Relaxed point defects in V3C2 (Cmcm)

Each is one defect in a periodic cell, named by the atoms that it adds and removes. Nearby atoms may have rearranged, and its site needn't be the most stable one. Unless it was free, the lattice is the bulk crystal's, which may come from another functional.

One interstitial Ne atom (C32NeV48), relaxed in r2SCAN with the lattice free:
81
Lattice="-5.8454 0 -7.1376 -5.8454 0 7.1376 5.8454 9.4295 0" pbc="T T T"
C -0.01 9.418 -7.132
V -5.846 0.836 -5.353
C -4.402 2.205 -5.353
Ne -2.935 4.229 -5.353
V -1.319 5.682 -5.353
C -2.936 6.917 -5.353
V -5.833 3.414 -4.119
V -1.463 8.124 -4.078
V 1.461 8.12 -4.086
V -2.936 3.219 -3.684
C -2.935 0.004 -3.554
C -4.4 4.714 -3.563
C -1.471 4.714 -3.563
C -0.01 9.418 -3.575
V -7.322 1.306 -3.086
V -2.935 6.018 -3.054
V -4.41 1.283 -3.003
V -0.01 6.029 -3.022
C -5.858 2.445 -1.786
C -0.013 2.445 -1.783
V -7.297 3.854 -1.814
V -4.419 3.854 -1.755
V -1.452 3.854 -1.754
C -4.397 7.195 -1.801
C -1.474 7.195 -1.8
C 1.448 7.195 -1.768
V -2.936 8.581 -1.798
V -0.013 8.59 -1.784
V 2.91 8.581 -1.771
C -2.936 2.442 -1.626
V -10.255 1.283 -0.566
V -7.307 1.283 -0.566
V -4.394 1.306 -0.483
V -1.477 1.306 -0.483
V -5.856 6.029 -0.547
V -2.935 6.035 -0.526
V -0.015 6.029 -0.546
V 2.91 6.018 -0.515
C -8.781 0.004 -0.014
C -7.316 4.714 -0.006
C -4.4 4.722 0.009
C -1.471 4.722 0.009
C 1.445 4.714 -0.006
C -0.015 9.418 0.006
C 2.91 9.412 0.015
V -8.781 3.219 0.116
V -2.936 3.402 0.493
V -4.385 8.12 0.517
V -1.487 8.12 0.517
V 1.437 8.124 0.509
V 4.383 8.124 0.509
V -5.884 3.414 0.551
V 0.013 3.414 0.55
V -5.87 0.836 1.784
V -2.935 0.845 1.784
V -8.781 0.857 1.784
C -7.314 2.205 1.784
C -4.402 2.225 1.784
C -1.469 2.225 1.784
V -4.376 5.573 1.784
V -1.495 5.573 1.784
V 1.293 5.682 1.784
C -5.805 7.031 1.784
C -2.935 6.974 1.784
C -0.066 7.031 1.784
V -5.884 3.414 3.018
V -2.936 3.402 3.076
V -1.487 8.12 3.052
V 1.437 8.124 3.06
C -4.4 4.722 3.56
C -1.471 4.722 3.56
C -0.015 9.418 3.563
C 2.91 9.412 3.554
V -7.307 1.283 4.135
V -4.394 1.306 4.052
V -2.935 6.035 4.095
V -0.015 6.029 4.115
C -2.936 2.442 5.195
V -4.419 3.854 5.323
C -1.474 7.195 5.369
V -0.013 8.59 5.353
